Relaxed structures from a DFT study of these cases:
- the reaction Hf(CO)* + CO(g) → Hf(CO)2* at a top Hf atom (originally bonded to 6 F) on HfF4(100)
- the reaction Hf(CO)2* + 4 F* → Hf vacancy + HfF4(CO)2(g) at a top Hf atom (originally bonded to 6 F) on HfF4(100)
- the reaction Hf* + 4 F* → Hf vacancy + HfF4(g) at a top Hf atom (originally bonded to 6 F) on HfF4(100)
- the reaction Hf* + 4 F* + 2 CO(g) → Hf vacancy + HfF4(CO)2(g) at a top Hf atom (originally bonded to 6 F) on HfF4(100)
- the etch reaction HfF4(s) + 2 CO(g) → HfF4(CO)2(g) of bulk HfF4 (C2/c)
- a top Hf atom (originally bonded to 6 F) carrying 1 CO on HfF4(100)
- a top Hf atom (originally bonded to 6 F) carrying 2 CO on HfF4(100)

They can include metastable forms and reference structures, such as a clean host or a free molecule. Learned potentials proposed many of the starting structures, and made any amorphous part.

A slab (C2F128Hf32O2), relaxed in r2SCAN+rVV10 with the first 54 atoms held:
164
Lattice="12.5099 0 0 -3.1301 12.1119 0 0 0 32.5" pbc="T T F"
F 6.862 3.337 6
F -0.847 4.198 6.009
F -0.958 9.393 6
F 3.844 10.254 6.009
F 12.185 1.041 6.611
F 3.534 3.062 6.595
F 4.365 7.097 6.611
F 8.224 9.118 6.595
F 9.27 5.714 6.898
F 1.45 11.769 6.898
F 7.005 0.626 7.086
F -0.815 6.682 7.086
F 9.272 3.13 7.294
F 1.452 9.186 7.294
Hf 7.364 2.529 7.61
Hf 10.753 4.718 7.566
Hf -0.456 8.585 7.61
Hf 2.933 10.774 7.566
F 1.586 2.205 8.095
F 6.276 8.261 8.095
F 4.196 5.037 8.199
F 8.885 11.093 8.199
F 5.468 2.561 8.308
F 10.158 8.617 8.308
F 11.482 2.902 8.389
F 3.661 8.958 8.389
Hf -0.117 1.059 8.47
Hf 3.429 3.119 8.461
Hf 4.573 7.115 8.47
Hf 8.118 9.175 8.461
F 7.421 4.031 8.985
F -0.319 5.206 9.028
F -0.399 10.087 8.985
F 4.371 11.262 9.028
F 1.973 4.347 9.243
F 6.662 10.404 9.243
F 10.512 0.708 9.254
F 3.602 1.217 9.28
F 8.157 1.512 9.276
F 6.129 6.044 9.302
F 2.691 6.764 9.254
F 8.292 7.274 9.28
F 0.337 7.568 9.277
F -1.691 12.1 9.302
F 9.638 5.04 9.384
F 1.818 11.096 9.384
F 0.243 1.979 10.409
F 4.248 3.604 10.396
Hf 7.881 5.522 10.368
Hf 1.084 5.927 10.354
F 4.932 8.034 10.41
F 8.938 9.661 10.396
Hf 0.06 11.578 10.368
Hf 5.774 11.983 10.354
F 7.159 0.3 11.424
F 6.287 4.603 11.417
F 2.783 5.404 11.411
F -0.667 6.358 11.409
F -1.537 10.654 11.412
F 7.469 11.457 11.411
F 4.667 0.399 11.5
F 2.288 0.919 11.52
F 9.436 1.509 11.524
F 8.661 3.915 11.47
F 0.608 4.205 11.451
F 9.354 6.445 11.503
F 6.98 6.982 11.522
F 1.616 7.568 11.517
F 0.841 9.973 11.465
F 5.302 10.257 11.451
F 0.003 0.391 12.345
Hf 0.915 2.277 12.333
Hf 4.386 4.43 12.312
Hf 5.602 8.327 12.334
Hf 9.072 10.485 12.31
F 2.784 3.083 12.35
F 4.693 6.45 12.351
F 7.468 9.143 12.375
F 5.167 2.578 12.739
F 11.421 2.567 12.716
F 3.6 8.632 12.706
F 9.851 8.626 12.737
Hf 5.953 0.715 13.112
F 7.551 2.061 13.1
Hf 9.429 2.869 13.133
F 10.34 4.751 13.078
Hf 10.658 6.765 13.106
F -0.27 8.127 13.077
Hf 1.609 8.925 13.13
F 2.504 10.811 13.074
F 0.902 3.622 13.93
F 5.696 4.777 13.937
F 5.562 9.677 13.93
F -2.13 10.82 13.918
F 4.018 0.521 13.987
F 9.709 0.977 14.039
F 1.616 1.228 14.023
F 8.088 4.181 14.028
F 3.176 4.899 13.956
F -0.212 5.792 13.953
F 8.72 6.578 13.994
F 1.912 7.047 14.022
F 6.294 7.283 14.048
F 0.258 10.233 14.023
F 7.851 10.984 13.966
F 4.436 11.828 13.977
F 6.066 1.473 15.037
F 10.198 3.19 15.046
F -1.716 7.508 15.029
Hf 1.454 5.272 15.089
Hf 7.163 5.701 15.099
F 2.36 9.26 15.06
Hf 6.1 11.315 15.078
Hf -0.675 11.749 15.08
F 7.029 9.702 15.984
F 0.68 0.006 16.123
F 2.31 3.655 16.057
F 8.301 0.748 16.168
F 6.757 3.927 16.204
F -0.159 4.43 16.163
F 8.927 5.199 16.191
F 5.404 5.999 16.237
F 0.531 6.829 16.202
F -1.106 9.998 16.182
F 4.532 10.42 16.218
F 1.076 11.27 16.187
F 2.837 1.163 16.412
F 2.872 6.046 16.354
F 7.556 7.193 16.424
F 7.452 12.089 16.468
Hf 6.873 2.01 16.968
Hf 10.472 4.11 16.977
Hf -0.955 8.076 16.954
F 9.545 8.478 17.004
Hf 2.613 10.175 16.995
F 11.507 2.273 17.143
F 4.863 2.471 17.101
F 8.795 2.886 17.246
F 6.18 0.08 17.32
F 10.896 6.133 17.34
F 3.451 8.285 17.285
F 0.91 8.991 17.276
Hf 12.025 0.438 17.837
Hf 7.648 8.854 17.817
Hf 2.881 2.666 17.874
Hf 4.264 6.513 17.907
F 5.796 7.904 17.969
F 9.024 10.566 18.126
F 3.892 4.513 18.186
F 1.284 1.211 18.359
F 1.447 3.773 18.519
F 6.591 10.285 18.537
F 6.843 2.193 18.834
F 10.531 4.047 18.848
F -1.061 8.291 18.817
C 6.403 5.403 18.89
F 2.624 10.169 18.872
C 1.942 6.485 18.953
F 8.164 7.843 19.328
O 7.296 4.997 19.428
F 11.172 0.73 19.474
F 3.613 1.969 19.461
O 1.048 6.521 19.624
F 4.292 6.79 19.793

A slab (C2F128Hf32O2), relaxed in r2SCAN+rVV10 with the first 54 atoms held:
164
Lattice="12.5099 0 0 -3.1301 12.1119 0 0 0 32.5" pbc="T T F"
F 6.862 3.337 6
F -0.847 4.198 6.009
F -0.958 9.393 6
F 3.844 10.254 6.009
F 12.185 1.041 6.611
F 3.534 3.062 6.595
F 4.365 7.097 6.611
F 8.224 9.118 6.595
F 9.27 5.714 6.898
F 1.45 11.769 6.898
F 7.005 0.626 7.086
F -0.815 6.682 7.086
F 9.272 3.13 7.294
F 1.452 9.186 7.294
Hf 7.364 2.529 7.61
Hf 10.753 4.718 7.566
Hf -0.456 8.585 7.61
Hf 2.933 10.774 7.566
F 1.586 2.205 8.095
F 6.276 8.261 8.095
F 4.196 5.037 8.199
F 8.885 11.093 8.199
F 5.468 2.561 8.308
F 10.158 8.617 8.308
F 11.482 2.902 8.389
F 3.661 8.958 8.389
Hf -0.117 1.059 8.47
Hf 3.429 3.119 8.461
Hf 4.573 7.115 8.47
Hf 8.118 9.175 8.461
F 7.421 4.031 8.985
F -0.319 5.206 9.028
F -0.399 10.087 8.985
F 4.371 11.262 9.028
F 1.973 4.347 9.243
F 6.662 10.404 9.243
F 10.512 0.708 9.254
F 3.602 1.217 9.28
F 8.157 1.512 9.276
F 6.129 6.044 9.302
F 2.691 6.764 9.254
F 8.292 7.274 9.28
F 0.337 7.568 9.277
F -1.691 12.1 9.302
F 9.638 5.04 9.384
F 1.818 11.096 9.384
F 0.243 1.979 10.409
F 4.248 3.604 10.396
Hf 7.881 5.522 10.368
Hf 1.084 5.927 10.354
F 4.932 8.034 10.41
F 8.938 9.661 10.396
Hf 0.06 11.578 10.368
Hf 5.774 11.983 10.354
F 7.15 0.318 11.404
F 6.287 4.601 11.418
F 2.778 5.4 11.412
F -0.662 6.356 11.416
F -1.533 10.648 11.408
F 7.468 11.457 11.416
F 4.667 0.396 11.497
F 2.286 0.914 11.525
F 9.429 1.51 11.526
F 8.659 3.912 11.465
F 0.61 4.201 11.45
F 9.351 6.444 11.51
F 6.979 6.98 11.518
F 1.626 7.575 11.507
F 0.845 9.98 11.473
F 5.298 10.262 11.456
F 0.005 0.386 12.345
Hf 0.913 2.275 12.337
Hf 4.383 4.427 12.311
F 4.689 6.447 12.34
Hf 5.606 8.325 12.334
Hf 9.078 10.481 12.305
F 2.784 3.076 12.354
F 7.472 9.142 12.363
F 5.167 2.572 12.748
F 11.422 2.57 12.713
F 3.609 8.636 12.71
F 9.849 8.625 12.74
Hf 5.961 0.708 13.104
F 7.551 2.07 13.119
Hf 9.429 2.877 13.131
F 10.345 4.751 13.067
Hf 10.654 6.768 13.121
F -0.27 8.127 13.065
Hf 1.613 8.917 13.124
F 2.508 10.811 13.091
F 0.901 3.624 13.931
F 5.683 4.771 13.936
F 5.604 9.658 13.944
F -2.107 10.809 13.915
F 4.502 11.827 13.888
F 3.996 0.511 13.967
F 9.754 0.994 14.027
F 1.595 1.22 14.039
F 8.087 4.199 14.024
F 3.17 4.902 13.953
F -0.219 5.792 13.962
F 8.731 6.568 14.018
F 1.905 7.042 14.008
F 6.289 7.261 14.032
F 7.879 10.968 13.975
F 0.274 10.208 14.052
F 6.066 1.379 15.044
F -1.706 7.535 15.04
F 2.391 9.245 15.048
F 10.185 3.216 15.052
Hf 1.45 5.275 15.092
Hf 7.135 5.688 15.111
Hf 6.126 11.333 15.055
Hf -0.666 11.735 15.079
F 8.299 0.774 16.12
F 2.315 3.668 16.054
F 7.021 9.774 16.08
F 4.527 10.493 16.136
F -2.457 12.058 16.146
F 6.731 3.873 16.159
F -0.167 4.434 16.16
F 0.535 6.823 16.19
F -1.057 9.998 16.225
F 1.124 11.293 16.179
F 8.864 5.202 16.25
F 5.417 5.989 16.271
F 2.889 6.103 16.327
F 7.563 7.283 16.33
F 10.573 0.054 16.448
F 2.799 1.149 16.411
Hf 6.875 1.997 16.974
Hf 10.46 4.121 16.981
Hf -0.911 8.067 16.983
Hf 2.657 10.17 16.953
F 4.861 2.353 17.07
F 3.733 8.351 17.14
F 9.592 8.496 17.095
F 11.536 2.299 17.154
F 0.992 8.973 17.244
F 8.803 2.873 17.252
F 10.88 6.137 17.323
F 6.23 0.055 17.392
Hf 12.018 0.455 17.824
Hf 2.892 2.662 17.858
Hf 4.152 6.53 17.936
Hf 7.627 8.735 17.855
F 4.009 4.467 18.009
F 8.775 10.579 18.147
F 6.049 7.35 18.255
F 1.29 1.184 18.384
F 1.488 3.763 18.52
F 6.288 9.901 18.588
F 6.831 2.277 18.834
F -0.93 8.24 18.848
F 2.735 10.071 18.838
F 10.521 4.052 18.852
F 2.532 6.504 18.923
F 11.092 0.742 19.428
F 8.34 8.002 19.442
F 3.652 2.067 19.48
C 4.247 8.23 19.972
C 5.126 5.511 20.062
O 4.294 8.795 20.939
O 5.515 4.994 20.974

A slab (C2F128Hf32O2), relaxed in r2SCAN+rVV10 with the first 54 atoms held:
164
Lattice="12.5099 0 0 -3.1301 12.1119 0 0 0 32.5" pbc="T T F"
F 6.862 3.337 6
F -0.847 4.198 6.009
F -0.958 9.393 6
F 3.844 10.254 6.009
F 12.185 1.041 6.611
F 3.534 3.062 6.595
F 4.365 7.097 6.611
F 8.224 9.118 6.595
F 9.27 5.714 6.898
F 1.45 11.769 6.898
F 7.005 0.626 7.086
F -0.815 6.682 7.086
F 9.272 3.13 7.294
F 1.452 9.186 7.294
Hf 7.364 2.529 7.61
Hf 10.753 4.718 7.566
Hf -0.456 8.585 7.61
Hf 2.933 10.774 7.566
F 1.586 2.205 8.095
F 6.276 8.261 8.095
F 4.196 5.037 8.199
F 8.885 11.093 8.199
F 5.468 2.561 8.308
F 10.158 8.617 8.308
F 11.482 2.902 8.389
F 3.661 8.958 8.389
Hf -0.117 1.059 8.47
Hf 3.429 3.119 8.461
Hf 4.573 7.115 8.47
Hf 8.118 9.175 8.461
F 7.421 4.031 8.985
F -0.319 5.206 9.028
F -0.399 10.087 8.985
F 4.371 11.262 9.028
F 1.973 4.347 9.243
F 6.662 10.404 9.243
F 10.512 0.708 9.254
F 3.602 1.217 9.28
F 8.157 1.512 9.276
F 6.129 6.044 9.302
F 2.691 6.764 9.254
F 8.292 7.274 9.28
F 0.337 7.568 9.277
F -1.691 12.1 9.302
F 9.638 5.04 9.384
F 1.818 11.096 9.384
F 0.243 1.979 10.409
F 4.248 3.604 10.396
Hf 7.881 5.522 10.368
Hf 1.084 5.927 10.354
F 4.932 8.034 10.41
F 8.938 9.661 10.396
Hf 0.06 11.578 10.368
Hf 5.774 11.983 10.354
F 7.149 0.354 11.409
F 8.646 3.862 11.395
F 2.804 5.405 11.411
F -0.671 6.315 11.401
F 6.962 7.036 11.402
F -1.525 10.643 11.411
F 7.484 11.477 11.398
F 4.676 0.396 11.49
F 2.291 0.925 11.517
F 0.632 4.195 11.455
F 6.277 4.634 11.458
F 1.651 7.56 11.507
F 0.862 9.995 11.487
F 5.295 10.276 11.467
F 9.4 1.496 11.558
F 9.294 6.435 11.582
F 0.023 0.38 12.342
Hf 0.907 2.269 12.338
Hf 4.378 4.428 12.337
Hf 5.62 8.318 12.327
F 7.463 9.18 12.329
Hf 9.082 10.483 12.297
F 2.782 3.08 12.385
F 4.698 6.459 12.425
F 11.41 2.535 12.728
F 3.605 8.64 12.702
F 9.82 8.623 12.744
F 5.166 2.566 12.778
F -0.265 8.123 12.923
F 10.401 4.734 12.959
Hf 5.96 0.695 13.106
Hf 9.406 2.918 13.108
Hf 10.663 6.783 13.129
Hf 1.613 8.905 13.13
F 2.492 10.808 13.128
F 7.537 2.097 13.246
F 8.075 4.425 13.787
F 6.634 7.191 13.824
F 4.552 11.789 13.819
F 3.948 0.467 13.912
F 0.844 3.635 13.925
F -2.105 10.808 13.927
F 1.598 1.238 14.044
F 5.608 4.76 14.014
F 3.115 4.91 13.975
F 1.83 7.027 14.049
F 5.615 9.582 13.977
F 7.87 10.989 13.952
F 9.76 1.031 14.066
F -0.3 5.801 14.066
F 0.251 10.123 14.118
F 8.995 6.554 14.29
F 10.065 3.308 15.038
F -1.509 7.791 14.972
F 2.414 9.216 15.049
Hf 6.127 11.337 15.03
F 6.005 1.141 15.085
Hf 1.394 5.233 15.109
Hf 7.123 5.677 15.148
Hf -0.657 11.731 15.086
F 5.106 6.651 15.606
F 6.902 3.537 15.719
F 2.267 3.594 16.038
F 7.046 9.779 16.029
F 0.67 0.039 16.107
F 8.293 0.734 16.118
F -0.196 4.376 16.199
F 4.549 10.451 16.155
F 1.17 11.265 16.153
F 0.555 6.771 16.289
F 7.515 7.331 16.323
F -1.067 10.093 16.346
F 2.867 1.111 16.439
F 8.721 5.126 16.364
F 2.822 5.959 16.429
F 10.571 0.023 16.467
Hf -0.898 8.091 16.944
Hf 6.862 1.959 16.955
F 4.86 2.492 16.982
Hf 10.395 4.124 16.998
F 9.601 8.482 17.045
Hf 2.68 10.138 16.959
F 10.801 6.158 17.123
F 3.575 8.232 17.144
F 11.434 2.298 17.186
F 6.234 5.337 17.161
F 8.797 2.815 17.333
F 0.975 8.977 17.256
F 6.232 0.033 17.454
Hf 4.52 6.413 17.491
Hf 12.028 0.466 17.806
Hf 2.915 2.673 17.849
Hf 7.694 8.85 17.806
F 3.974 4.524 18.105
F 5.825 7.842 18.087
F 9.012 10.585 18.095
F 1.272 1.3 18.325
F 1.58 3.851 18.569
F 6.598 10.213 18.599
F 6.734 2.376 18.789
F -0.935 8.087 18.83
F 2.773 9.987 18.841
F 10.529 4.179 18.865
C 2.715 6.796 19.236
F 8.189 7.817 19.316
F 3.68 1.96 19.416
F 11.247 0.694 19.494
C 5.593 5.808 19.773
O 1.845 6.966 19.916
O 6.181 5.454 20.655
